Relaxed surfaces of Ti3C2N (P4/nmm)

Miller indices refer to the conventional cell with roughly a = 3.0 Å, c = 12.9 Å. A slab's termination, or an adsorbate's site, needn't be the most stable one. Unless it was free, the lattice is the bulk crystal's, which may come from another functional.

A (001) slab (4 C, 2 N and 6 Ti atoms), relaxed in r2SCAN:
12
Lattice="3.0383 0 0 0 3.0383 0 0 0 25.4906" pbc="T T F"
N 0.76 0.76 7.353
Ti 2.279 2.279 7.484
C 2.279 2.279 9.457
Ti 0.76 0.76 9.562
C 0.76 0.76 11.659
Ti 2.279 2.279 11.687
Ti 0.76 0.76 13.804
C 2.279 2.279 13.832
Ti 2.279 2.279 15.929
C 0.76 0.76 16.034
Ti 0.76 0.76 18.006
N 2.279 2.279 18.138

A (001) slab with H added as an adsorbate (16 C, 1 H, 8 N and 24 Ti atoms), relaxed in r2SCAN with the first 24 atoms held:
49
Lattice="6.0765 0 0 0 6.0765 0 0 0 25.4906" pbc="T T F"
N 0.76 0.76 6.103
N 3.798 0.76 6.103
N 0.76 3.798 6.103
N 3.798 3.798 6.103
Ti 2.279 2.279 6.234
Ti 5.317 2.279 6.234
Ti 2.279 5.317 6.234
Ti 5.317 5.317 6.234
C 2.279 2.279 8.207
C 5.317 2.279 8.207
C 2.279 5.317 8.207
C 5.317 5.317 8.207
Ti 0.76 0.76 8.312
Ti 3.798 0.76 8.312
Ti 0.76 3.798 8.312
Ti 3.798 3.798 8.312
C 0.76 0.76 10.409
C 3.798 0.76 10.409
Ti 2.279 2.279 10.437
Ti 5.317 2.279 10.437
C 0.76 3.798 10.409
C 3.798 3.798 10.409
Ti 2.279 5.317 10.437
Ti 5.317 5.317 10.437
Ti 0.76 0.76 12.557
Ti 3.798 0.76 12.555
C 2.28 2.28 12.583
C 5.316 2.28 12.583
Ti 0.76 3.798 12.555
Ti 3.798 3.798 12.566
C 2.28 5.316 12.583
C 5.316 5.316 12.583
Ti 2.264 2.264 14.695
Ti 5.332 2.264 14.695
Ti 2.264 5.332 14.695
Ti 5.332 5.332 14.695
C 0.76 0.76 14.761
C 3.798 0.76 14.794
C 0.76 3.798 14.794
C 3.798 3.798 14.771
Ti 3.798 3.798 16.738
Ti 3.798 0.76 16.776
Ti 0.76 3.798 16.776
Ti 0.76 0.76 16.927
N 2.293 2.293 16.87
N 5.302 2.293 16.87
N 2.293 5.302 16.87
N 5.302 5.302 16.87
H 0.76 0.76 18.688

A (001) slab with H added as an adsorbate (16 C, 1 H, 8 N and 24 Ti atoms), relaxed in r2SCAN with the first 24 atoms held:
49
Lattice="6.0765 0 0 0 6.0765 0 0 0 25.4906" pbc="T T F"
N 0.76 0.76 6.103
N 3.798 0.76 6.103
N 0.76 3.798 6.103
N 3.798 3.798 6.103
Ti 2.279 2.279 6.234
Ti 5.317 2.279 6.234
Ti 2.279 5.317 6.234
Ti 5.317 5.317 6.234
C 2.279 2.279 8.207
C 5.317 2.279 8.207
C 2.279 5.317 8.207
C 5.317 5.317 8.207
Ti 0.76 0.76 8.312
Ti 3.798 0.76 8.312
Ti 0.76 3.798 8.312
Ti 3.798 3.798 8.312
C 0.76 0.76 10.409
C 3.798 0.76 10.409
Ti 2.279 2.279 10.437
Ti 5.317 2.279 10.437
C 0.76 3.798 10.409
C 3.798 3.798 10.409
Ti 2.279 5.317 10.437
Ti 5.317 5.317 10.437
Ti 0.751 0.751 12.548
Ti 3.806 0.751 12.548
Ti 0.751 3.806 12.548
Ti 3.806 3.806 12.548
C 2.279 2.279 12.592
C 5.317 2.279 12.581
C 2.279 5.317 12.581
C 5.317 5.317 12.573
Ti 2.279 2.279 14.607
Ti 5.317 2.279 14.674
Ti 2.279 5.317 14.674
Ti 5.317 5.317 14.67
C 0.767 0.767 14.785
C 3.79 0.767 14.785
C 0.767 3.79 14.785
C 3.79 3.79 14.785
Ti 0.716 0.716 16.758
Ti 3.842 0.716 16.758
Ti 0.716 3.842 16.758
Ti 3.842 3.842 16.758
N 5.317 2.279 16.919
N 2.279 5.317 16.919
N 5.317 5.317 16.899
N 2.279 2.279 17.17
H 2.279 2.279 18.202
